Relaxed structures from a DFT study of a vacancy of C next to interstitial H in SiC (P63mc)

They can include metastable forms and reference structures, such as a clean host or a free molecule. Learned potentials proposed many of the starting structures, and made any amorphous part.

A periodic cell (C199HSi200, charge +3), relaxed in HSE06:
400
Lattice="15.3642 0 0 -7.6821 13.3058 0 0 0 20.1129" pbc="T T T"
C 0 -0.001 1.885
C 3.071 -0.001 1.885
C 12.292 -0.001 1.885
C -1.535 2.662 1.885
C 1.535 2.662 1.885
C 4.6 2.663 1.879
C 7.682 2.66 1.91
C 10.764 2.663 1.879
C -3.071 5.323 1.883
C 0 5.323 1.884
C 3.07 5.323 1.883
C 6.139 5.328 1.879
C 9.225 5.328 1.879
C -4.608 7.984 1.885
C -1.536 7.983 1.884
C 1.536 7.983 1.884
C 4.608 7.984 1.885
C 7.682 7.984 1.886
C -6.146 10.644 1.886
C -3.073 10.643 1.885
C 0 10.643 1.883
C 3.073 10.643 1.885
C 6.146 10.644 1.886
C -1.539 13.296 1.879
C 1.539 13.296 1.879
Si 0 1.772 2.508
Si 3.062 1.77 2.505
Si 6.113 1.754 2.457
Si 9.251 1.754 2.457
Si 12.302 1.77 2.505
Si -1.534 4.436 2.507
Si 1.533 4.436 2.507
Si 4.6 4.44 2.498
Si 10.764 4.44 2.498
Si 7.682 4.471 2.456
Si -3.071 7.099 2.508
Si 0 7.097 2.509
Si 3.07 7.099 2.508
Si 6.143 7.107 2.506
Si 9.22 7.107 2.506
Si -4.611 9.758 2.509
Si -1.538 9.755 2.508
Si 1.537 9.755 2.508
Si 4.61 9.758 2.509
Si 7.682 9.76 2.51
Si -6.149 12.417 2.51
Si -3.081 12.411 2.506
Si 0 12.409 2.5
Si 3.081 12.411 2.506
Si 6.148 12.417 2.51
C 0 1.772 4.404
C 3.074 1.774 4.405
C 6.127 1.764 4.398
C 9.237 1.764 4.398
C 12.29 1.774 4.405
C -1.536 4.434 4.405
C 1.535 4.434 4.405
C 4.606 4.436 4.4
C 10.758 4.436 4.4
C 7.682 4.454 4.4
C -3.073 7.097 4.405
C 0 7.096 4.405
C 3.072 7.097 4.405
C 6.146 7.093 4.406
C 9.218 7.093 4.406
C -4.61 9.758 4.405
C -1.537 9.758 4.405
C 1.537 9.758 4.405
C 4.61 9.758 4.405
C 7.682 9.755 4.407
C -6.145 12.418 4.406
C -3.072 12.42 4.405
C 0 12.417 4.401
C 3.072 12.42 4.405
C 6.145 12.418 4.406
Si 7.682 2.658 4.556
Si -1.532 2.662 5.019
Si 1.531 2.662 5.019
Si 4.59 2.674 5.006
Si 10.773 2.674 5.006
Si -3.062 5.328 5.019
Si 0 5.325 5.023
Si 3.061 5.328 5.019
Si 6.124 5.329 5.005
Si 9.239 5.329 5.005
Si -4.606 7.987 5.019
Si -1.535 7.983 5.024
Si 1.534 7.983 5.024
Si 4.605 7.987 5.019
Si 7.682 7.986 5.025
Si -6.147 10.644 5.025
Si -3.074 10.64 5.021
Si 0 10.634 5.021
Si 3.073 10.64 5.021
Si 6.146 10.644 5.025
Si -7.682 13.304 5.025
Si -4.613 13.303 5.025
Si -1.535 13.284 5.012
Si 1.534 13.284 5.012
Si 4.612 13.303 5.025
C 3.074 0.001 6.913
C 6.143 0.019 6.904
C 9.221 0.018 6.904
C 12.29 0.001 6.913
C 4.614 2.649 6.901
C 10.75 2.649 6.901
C 1.534 2.655 6.909
C 13.83 2.655 6.909
C -3.072 5.322 6.912
C 0 5.322 6.912
C 3.071 5.322 6.912
C 6.163 5.313 6.901
C 9.201 5.313 6.901
C -1.537 7.985 6.912
C 1.536 7.985 6.912
C 4.613 7.986 6.909
C 7.682 7.978 6.914
C 10.75 7.986 6.909
C -3.076 10.649 6.91
C 0 10.648 6.911
C 3.075 10.649 6.91
C 6.146 10.644 6.913
C 9.217 10.644 6.913
C -7.682 13.304 6.913
H 7.683 2.463 7.127
Si 1.531 0.881 7.548
Si 13.832 0.881 7.548
Si 0 3.553 7.548
Si -1.529 6.215 7.546
Si 1.528 6.215 7.546
Si -3.068 8.871 7.547
Si 0 8.867 7.546
Si 3.067 8.871 7.547
Si 6.147 8.876 7.548
Si 9.216 8.876 7.548
Si -4.615 11.529 7.547
Si 4.614 11.529 7.547
Si 7.682 11.531 7.546
Si 7.682 0.742 7.605
Si 4.593 0.874 7.56
Si 10.771 0.874 7.56
Si 3.035 3.56 7.554
Si 12.329 3.56 7.554
Si 5.919 3.67 7.641
Si 9.444 3.669 7.64
Si 4.579 6.232 7.555
Si 7.682 6.226 7.564
Si 10.785 6.232 7.555
Si -1.539 11.51 7.551
Si 1.538 11.51 7.551
C 1.535 0.887 9.435
C 4.607 0.886 9.439
C 7.682 0.889 9.439
C 10.757 0.886 9.439
C 13.828 0.887 9.435
C 0 3.549 9.434
C 3.072 3.548 9.436
C 6.141 3.55 9.44
C 9.223 3.55 9.44
C 12.292 3.548 9.436
C -1.537 6.21 9.434
C 1.536 6.21 9.434
C 4.609 6.21 9.436
C 7.682 6.211 9.441
C 10.755 6.21 9.436
C -3.072 8.871 9.434
C 0 8.872 9.434
C 3.072 8.871 9.434
C 6.145 8.871 9.435
C 9.218 8.871 9.435
C -4.61 11.531 9.435
C -1.536 11.534 9.434
C 1.536 11.534 9.434
C 4.609 11.531 9.435
C 7.682 11.531 9.435
Si 4.583 2.644 10.082
Si 10.781 2.644 10.082
Si -1.529 2.657 10.065
Si 1.529 2.657 10.065
Si 7.682 2.657 10.069
Si -3.067 5.326 10.068
Si 0 5.323 10.063
Si 3.066 5.326 10.068
Si 6.145 5.351 10.082
Si 9.218 5.351 10.082
Si -4.608 7.993 10.065
Si -1.536 7.985 10.063
Si 1.535 7.985 10.063
Si 4.608 7.993 10.065
Si 7.682 7.998 10.067
Si -6.148 10.646 10.063
Si -3.078 10.643 10.063
Si 0 10.641 10.065
Si 3.077 10.643 10.063
Si 6.147 10.646 10.063
Si -4.62 13.299 10.066
Si -1.554 13.295 10.076
Si 1.554 13.295 10.076
Si 4.62 13.299 10.066
Si 7.682 13.303 10.063
C 0 0 11.943
C 3.072 0 11.944
C 6.146 0.001 11.945
C 9.217 0.001 11.945
C 12.291 0 11.944
C -1.537 2.662 11.944
C 1.536 2.662 11.944
C 4.609 2.662 11.948
C 7.682 2.664 11.933
C 10.755 2.662 11.948
C -3.073 5.323 11.944
C 0 5.323 11.943
C 3.072 5.323 11.944
C 6.145 5.322 11.948
C 9.219 5.322 11.948
C -4.609 7.984 11.943
C -1.536 7.984 11.943
C 1.536 7.984 11.942
C 4.608 7.984 11.943
C 7.682 7.984 11.945
C -6.146 10.645 11.943
C -3.072 10.645 11.943
C 0 10.645 11.943
C 3.072 10.645 11.943
C 6.145 10.645 11.943
Si 0 1.772 12.577
Si 3.067 1.771 12.58
Si 6.143 1.772 12.579
Si 9.22 1.772 12.579
Si 12.297 1.771 12.58
Si -1.534 4.436 12.577
Si 1.534 4.436 12.577
Si 4.604 4.438 12.581
Si 7.682 4.439 12.581
Si 10.76 4.438 12.581
Si -3.071 7.099 12.577
Si 0 7.097 12.576
Si 3.071 7.099 12.577
Si 6.144 7.103 12.58
Si 9.219 7.103 12.58
Si -4.61 9.759 12.576
Si -1.537 9.757 12.576
Si 1.537 9.757 12.576
Si 4.61 9.759 12.576
Si 7.682 9.761 12.577
Si -6.148 12.418 12.577
Si -3.077 12.416 12.579
Si 0 12.414 12.579
Si 3.076 12.416 12.579
Si 6.147 12.418 12.577
C 0 1.774 14.464
C 3.073 1.774 14.465
C 6.147 1.775 14.463
C 9.217 1.775 14.463
C 12.291 1.774 14.465
C -1.537 4.435 14.464
C 1.536 4.435 14.464
C 4.609 4.436 14.465
C 7.682 4.435 14.464
C 10.755 4.436 14.465
C -3.073 7.097 14.464
C 0 7.097 14.463
C 3.072 7.097 14.464
C 6.145 7.096 14.465
C 9.218 7.096 14.465
C -4.61 9.758 14.464
C -1.537 9.758 14.463
C 1.536 9.758 14.463
C 4.609 9.758 14.464
C 7.682 9.758 14.464
C -6.146 12.419 14.464
C -3.073 12.419 14.464
C 0 12.419 14.464
C 3.072 12.419 14.464
C 6.145 12.419 14.464
Si 0 0 15.087
Si 3.071 -0.001 15.087
Si 6.145 -0.001 15.086
Si 9.218 -0.001 15.086
Si 12.292 -0.001 15.087
Si -1.535 2.662 15.087
Si 1.535 2.662 15.087
Si 4.608 2.662 15.087
Si 7.682 2.661 15.088
Si 10.756 2.662 15.087
Si -3.071 5.324 15.086
Si 0 5.323 15.086
Si 3.07 5.324 15.086
Si 6.144 5.324 15.087
Si 9.22 5.324 15.087
Si -4.608 7.985 15.087
Si -1.536 7.984 15.086
Si 1.535 7.984 15.086
Si 4.608 7.985 15.087
Si 7.682 7.985 15.087
Si -6.146 10.645 15.087
Si -3.073 10.644 15.086
Si 0 10.643 15.086
Si 3.072 10.644 15.086
Si 6.145 10.645 15.087
C 0 0 16.971
C 3.072 0 16.971
C 6.146 0 16.971
C 9.218 0 16.971
C 12.292 0 16.971
C -1.536 2.661 16.971
C 1.536 2.661 16.971
C 4.609 2.661 16.972
C 7.682 2.661 16.972
C 10.755 2.661 16.972
C -3.073 5.323 16.97
C 0 5.322 16.971
C 3.072 5.323 16.97
C 6.145 5.322 16.972
C 9.218 5.322 16.972
C -4.61 7.984 16.971
C -1.537 7.984 16.971
C 1.536 7.984 16.971
C 4.609 7.984 16.971
C 7.682 7.984 16.971
C -6.146 10.645 16.971
C -3.074 10.645 16.97
C 0 10.644 16.97
C 3.073 10.645 16.97
C 6.145 10.645 16.971
Si 1.535 0.887 17.597
Si 4.607 0.886 17.595
Si 7.682 0.886 17.595
Si 10.757 0.886 17.595
Si 13.828 0.887 17.597
Si 0 3.549 17.597
Si 3.07 3.549 17.595
Si 6.145 3.548 17.595
Si 9.219 3.548 17.595
Si 12.293 3.549 17.595
Si -1.536 6.21 17.597
Si 1.535 6.21 17.597
Si 4.607 6.211 17.595
Si 7.682 6.212 17.595
Si 10.757 6.211 17.595
Si -3.073 8.87 17.597
Si 0 8.87 17.597
Si 3.072 8.87 17.597
Si 6.145 8.871 17.598
Si 9.219 8.871 17.598
Si -4.61 11.531 17.597
Si -1.537 11.529 17.595
Si 1.536 11.529 17.595
Si 4.61 11.531 17.597
Si 7.682 11.532 17.598
C 1.536 0.887 19.491
C 4.608 0.886 19.489
C 7.682 0.887 19.494
C 10.756 0.886 19.489
C 13.828 0.887 19.491
C 0 3.549 19.491
C 3.07 3.549 19.489
C 6.145 3.548 19.494
C 9.218 3.548 19.494
C 12.293 3.549 19.489
C -1.536 6.21 19.49
C 1.535 6.21 19.49
C 4.607 6.21 19.489
C 7.682 6.21 19.49
C 10.757 6.21 19.489
C -3.073 8.87 19.491
C 0 8.87 19.49
C 3.072 8.87 19.491
C 6.145 8.871 19.491
C 9.218 8.871 19.491
C -4.61 11.531 19.491
C -1.537 11.529 19.489
C 1.536 11.529 19.489
C 4.609 11.531 19.491
C 7.682 11.531 19.491
Si 0 -0.001 20.108
Si -1.534 2.66 20.106
Si 1.534 2.66 20.106
Si 4.602 2.661 20.095
Si 7.682 2.661 20.094
Si 10.762 2.661 20.095
Si -3.07 5.324 20.104
Si 0 5.323 20.107
Si 3.07 5.324 20.104
Si 6.142 5.328 20.095
Si 9.222 5.328 20.095
Si -4.609 7.986 20.106
Si -1.536 7.983 20.107
Si 1.536 7.983 20.107
Si 4.608 7.986 20.106
Si 7.682 7.987 20.106
Si -6.147 10.645 20.108
Si -3.075 10.643 20.106
Si 0 10.641 20.105
Si 3.074 10.643 20.106
Si 6.146 10.645 20.108
Si -4.613 13.304 20.106
Si -1.54 13.3 20.095
Si 1.54 13.3 20.095
Si 4.612 13.304 20.106

A periodic cell (C199HSi200, charge +1), relaxed in HSE06:
400
Lattice="15.3642 0 0 -7.6821 13.3058 0 0 0 20.1129" pbc="T T T"
Si 10.751 2.664 -0.002
Si -0.004 5.327 0
Si 3.071 5.325 -0.002
Si -1.541 7.989 -0.001
Si 1.534 7.985 0.001
Si 4.606 7.985 -0.002
Si -0.007 10.646 -0.001
Si 3.067 10.646 0
C 3.055 0.015 1.861
C 6.148 0.009 1.866
C 9.212 0.002 1.886
C 12.284 0.003 1.884
C 15.353 0.006 1.879
C 1.527 2.67 1.881
C 4.607 2.664 1.883
C 7.679 2.664 1.887
C 10.75 2.664 1.886
C 13.821 2.667 1.884
C -0.006 5.331 1.888
C 3.07 5.325 1.886
C 6.144 5.324 1.886
C 9.215 5.325 1.887
C 12.287 5.327 1.886
C -1.544 7.994 1.894
C 1.531 7.987 1.889
C 4.605 7.985 1.886
C 7.678 7.985 1.883
C 10.748 7.977 1.866
C -0.013 10.647 1.894
C 3.063 10.646 1.888
C 6.134 10.648 1.881
C -3.09 10.655 1.876
C 9.196 10.653 1.861
Si -0.008 1.781 2.508
Si 3.064 1.788 2.501
Si 6.143 1.777 2.512
Si 9.215 1.776 2.514
Si 12.286 1.777 2.512
Si -1.541 4.44 2.513
Si 1.531 4.443 2.512
Si 4.607 4.438 2.513
Si 7.68 4.437 2.515
Si 10.751 4.438 2.514
Si -3.079 7.1 2.511
Si -0.005 7.104 2.518
Si 3.07 7.099 2.514
Si 6.142 7.097 2.513
Si 9.214 7.098 2.512
Si -4.644 9.75 2.453
Si -1.554 9.768 2.508
Si 1.528 9.759 2.518
Si 4.6 9.759 2.512
Si 7.666 9.759 2.501
Si -6.158 12.426 2.492
Si -0.006 12.423 2.511
Si 3.066 12.421 2.513
Si 6.136 12.422 2.508
Si -3.084 12.453 2.453
C -4.668 9.745 4.332
C -3.091 12.477 4.332
C -0.006 1.781 4.403
C 3.062 1.791 4.396
C 6.143 1.767 4.411
C 9.216 1.773 4.407
C 12.287 1.777 4.406
C -1.54 4.442 4.407
C 1.53 4.447 4.405
C 4.61 4.435 4.406
C 7.684 4.435 4.41
C 10.755 4.439 4.407
C -3.077 7.105 4.407
C -0.012 7.114 4.413
C 3.071 7.098 4.407
C 6.146 7.097 4.406
C 9.224 7.103 4.411
C 1.516 9.76 4.413
C 4.597 9.757 4.405
C 7.662 9.759 4.396
C -6.157 12.425 4.391
C -0.009 12.418 4.407
C 3.065 12.419 4.407
C 6.137 12.421 4.403
C -1.59 9.789 4.451
Si -3.183 10.708 4.792
Si 3.053 0.025 4.992
Si 9.214 0 5.028
Si 12.284 0.003 5.025
Si 15.351 0.008 5.018
Si 1.527 2.673 5.02
Si 4.608 2.661 5.025
Si 7.68 2.658 5.028
Si 10.752 2.663 5.027
Si 13.822 2.667 5.025
Si -3.075 5.327 5.028
Si -0.005 5.331 5.028
Si 3.073 5.323 5.027
Si 6.147 5.322 5.027
Si 9.221 5.326 5.028
Si -4.603 7.998 5.021
Si -1.552 7.991 5.043
Si 1.536 7.984 5.031
Si 4.609 7.983 5.027
Si 7.682 7.985 5.025
Si 3.062 10.645 5.028
Si 6.131 10.647 5.02
Si 9.187 10.65 4.992
Si -0.014 10.654 5.043
Si -1.545 13.294 5.021
H -3.714 11.015 6.229
C 3.07 0.013 6.89
C 12.287 0 6.913
C 15.358 0.004 6.907
C 4.615 2.645 6.912
C 7.676 2.64 6.915
C -1.539 2.666 6.913
C 1.538 2.664 6.909
C 10.755 2.662 6.913
C -3.065 5.333 6.915
C 0.008 5.322 6.915
C 3.083 5.313 6.913
C 6.155 5.317 6.914
C 9.234 5.339 6.915
C -1.503 7.981 6.927
C 1.56 7.97 6.917
C 4.622 7.979 6.913
C 7.699 7.987 6.912
C -4.549 8.072 6.916
C 0.019 10.617 6.927
C 3.077 10.638 6.915
C 6.144 10.642 6.909
C 9.206 10.64 6.89
C -1.582 13.21 6.916
C 1.531 13.294 6.915
Si 7.669 0.848 7.547
Si 1.517 0.901 7.542
Si 4.614 0.873 7.546
Si 10.75 0.887 7.544
Si 13.819 0.892 7.541
Si -0.001 3.549 7.544
Si 3.08 3.542 7.543
Si 6.149 3.542 7.543
Si 9.222 3.546 7.544
Si 12.289 3.553 7.544
Si 1.55 6.199 7.547
Si 4.619 6.204 7.543
Si 7.69 6.211 7.543
Si 10.782 6.241 7.547
Si 3.089 8.864 7.547
Si 6.155 8.868 7.543
Si 9.234 8.874 7.546
Si 4.608 11.533 7.544
Si 7.661 11.542 7.542
Si -4.726 11.599 7.528
Si -1.526 6.204 7.554
Si 0.039 8.848 7.555
Si -2.958 8.919 7.637
Si -1.52 11.409 7.637
Si 1.547 11.526 7.554
C 1.542 0.881 9.429
C 4.618 0.879 9.433
C 7.682 0.878 9.435
C 10.756 0.885 9.435
C 13.83 0.886 9.432
C 0.005 3.544 9.434
C 3.079 3.542 9.433
C 6.15 3.544 9.433
C 9.221 3.547 9.433
C 12.294 3.549 9.435
C -1.526 6.204 9.442
C 1.545 6.203 9.437
C 4.616 6.206 9.434
C 7.688 6.208 9.433
C 10.764 6.214 9.435
C 0.014 8.863 9.446
C 3.083 8.866 9.437
C 6.154 8.869 9.433
C 9.23 8.867 9.433
C -4.585 11.518 9.394
C 1.546 11.526 9.442
C 4.616 11.53 9.434
C 7.69 11.53 9.429
C -3.051 8.854 9.494
C -1.511 11.521 9.494
Si 0.001 -0.001 10.057
Si 3.084 0.004 10.05
Si 6.155 -0.001 10.074
Si 12.293 -0.001 10.057
Si -1.534 2.66 10.057
Si 1.542 2.66 10.057
Si 4.616 2.659 10.057
Si 7.686 2.658 10.055
Si 10.758 2.66 10.057
Si -3.066 5.321 10.061
Si 0.01 5.316 10.062
Si 3.081 5.317 10.058
Si 6.152 5.319 10.056
Si 9.224 5.321 10.055
Si -4.603 7.976 10.074
Si -1.511 7.968 10.086
Si 1.552 7.975 10.065
Si 4.618 7.979 10.058
Si 7.687 7.979 10.057
Si -3.053 10.634 10.082
Si 0.026 10.631 10.086
Si 3.083 10.639 10.062
Si 6.15 10.641 10.057
Si 9.221 10.633 10.05
Si 1.541 13.301 10.061
C 12.294 -0.001 11.941
C -1.534 2.66 11.941
C 1.54 2.658 11.94
C 4.614 2.657 11.941
C 7.686 2.658 11.94
C 10.758 2.66 11.942
C -3.069 5.321 11.944
C 0.006 5.319 11.945
C 3.079 5.318 11.943
C 6.151 5.32 11.941
C 9.224 5.321 11.94
C 1.545 7.979 11.949
C 4.616 7.981 11.943
C 7.688 7.982 11.941
C -6.136 10.645 11.933
C 3.079 10.641 11.945
C 6.151 10.643 11.94
C -7.679 13.304 11.939
C -4.605 13.298 11.933
C 1.54 13.303 11.944
C 6.149 -0.001 11.952
C -4.607 7.981 11.952
C -1.524 7.978 11.961
C -3.073 10.645 11.955
C 0.011 10.637 11.961
Si 0.002 1.773 12.57
Si 3.077 1.772 12.568
Si 6.15 1.774 12.576
Si 9.222 1.772 12.573
Si 12.294 1.773 12.572
Si -1.532 4.433 12.573
Si 1.542 4.432 12.573
Si 4.614 4.433 12.571
Si 7.687 4.433 12.57
Si 10.758 4.433 12.573
Si -3.068 7.093 12.579
Si 0.011 7.091 12.583
Si 3.081 7.092 12.575
Si 6.151 7.094 12.571
Si 9.221 7.093 12.576
Si -4.607 9.754 12.579
Si -1.53 9.754 12.583
Si 1.547 9.751 12.583
Si 4.615 9.755 12.573
Si 7.686 9.756 12.568
Si -6.144 12.418 12.568
Si -3.069 12.419 12.579
Si 0.006 12.417 12.579
Si 3.077 12.416 12.573
Si 6.148 12.418 12.57
C 0.001 1.774 14.46
C 3.074 1.772 14.458
C 6.148 1.775 14.464
C 9.22 1.773 14.463
C 12.293 1.774 14.462
C -1.534 4.435 14.464
C 1.539 4.434 14.463
C 4.612 4.434 14.462
C 7.684 4.434 14.461
C 10.757 4.435 14.463
C -3.071 7.095 14.467
C 0.005 7.094 14.47
C 3.076 7.095 14.465
C 6.148 7.095 14.462
C 9.219 7.095 14.464
C -4.609 9.757 14.466
C -1.535 9.757 14.469
C 1.541 9.755 14.47
C 4.612 9.756 14.463
C 7.685 9.758 14.458
C -6.145 12.418 14.458
C -3.072 12.419 14.466
C 0.002 12.418 14.467
C 3.074 12.417 14.464
C 6.146 12.418 14.46
Si 0 0 15.08
Si 3.073 0.001 15.082
Si 6.148 0.001 15.085
Si 9.221 0 15.086
Si 12.292 0 15.084
Si -1.536 2.661 15.084
Si 1.537 2.661 15.082
Si 4.61 2.661 15.083
Si 7.684 2.662 15.084
Si 10.756 2.661 15.085
Si -3.071 5.321 15.086
Si 0.002 5.321 15.087
Si 3.075 5.321 15.085
Si 6.148 5.321 15.083
Si 9.219 5.321 15.084
Si -4.609 7.982 15.085
Si -1.534 7.982 15.088
Si 1.541 7.981 15.09
Si 4.612 7.982 15.085
Si 7.683 7.983 15.083
Si -6.146 10.645 15.082
Si -3.073 10.645 15.086
Si 0.003 10.644 15.088
Si 3.076 10.644 15.087
Si 6.147 10.644 15.082
C 3.07 0.002 16.967
C 6.145 0.001 16.97
C 9.218 0 16.971
C 12.29 0.001 16.969
C 15.361 0.002 16.964
C -1.538 2.663 16.969
C 1.535 2.664 16.967
C 4.608 2.663 16.968
C 7.682 2.663 16.969
C 10.754 2.662 16.97
C -3.073 5.323 16.971
C -0.001 5.323 16.973
C 3.072 5.323 16.971
C 6.145 5.323 16.969
C 9.217 5.322 16.969
C -4.61 7.984 16.97
C -1.536 7.984 16.973
C 1.536 7.984 16.975
C 4.608 7.984 16.971
C 7.68 7.984 16.968
C -3.075 10.646 16.97
C 0 10.645 16.973
C 3.072 10.645 16.973
C 6.143 10.645 16.967
C 9.215 10.646 16.967
Si 1.531 0.89 17.591
Si 4.607 0.89 17.593
Si 7.683 0.89 17.595
Si 10.754 0.888 17.598
Si 13.825 0.889 17.596
Si -0.002 3.55 17.598
Si 3.071 3.55 17.597
Si 6.145 3.549 17.597
Si 9.217 3.549 17.598
Si 12.29 3.549 17.598
Si -1.538 6.211 17.6
Si 1.536 6.21 17.601
Si 4.609 6.21 17.599
Si 7.681 6.21 17.597
Si 10.753 6.208 17.595
Si -3.074 8.871 17.595
Si 0 8.871 17.601
Si 3.072 8.871 17.601
Si 6.144 8.872 17.597
Si 9.215 8.871 17.593
Si -4.613 11.534 17.591
Si -1.537 11.533 17.595
Si 1.535 11.532 17.6
Si 4.607 11.533 17.598
Si 7.677 11.535 17.591
C 1.527 0.894 19.481
C 4.605 0.891 19.484
C 7.682 0.891 19.485
C 10.751 0.889 19.491
C 13.821 0.891 19.488
C -0.005 3.553 19.49
C 3.07 3.551 19.49
C 6.143 3.55 19.49
C 9.215 3.55 19.491
C 12.287 3.551 19.491
C -1.54 6.214 19.495
C 1.534 6.212 19.493
C 4.607 6.211 19.491
C 7.679 6.211 19.49
C 10.751 6.208 19.485
C -3.077 8.873 19.488
C -0.004 8.873 19.495
C 3.07 8.872 19.493
C 6.142 8.873 19.49
C 9.214 8.872 19.484
C -4.617 11.536 19.483
C -1.54 11.535 19.488
C 1.53 11.533 19.495
C 4.602 11.534 19.49
C 7.672 11.537 19.481
Si 3.062 0.009 20.091
Si 6.147 0.007 20.096
Si 9.215 0.003 20.11
Si 12.286 0.003 20.11
Si 15.356 0.005 20.103
Si 1.53 2.667 20.106
Si 4.607 2.665 20.107
Si 7.679 2.664 20.11
Si 13.823 2.665 20.11
Si 6.143 5.324 20.111
Si 9.215 5.324 20.11
Si 12.287 5.325 20.11
Si 7.678 7.984 20.107
Si 10.749 7.98 20.096
Si -3.079 10.649 20.095
Si 6.138 10.647 20.106
Si 9.206 10.65 20.091
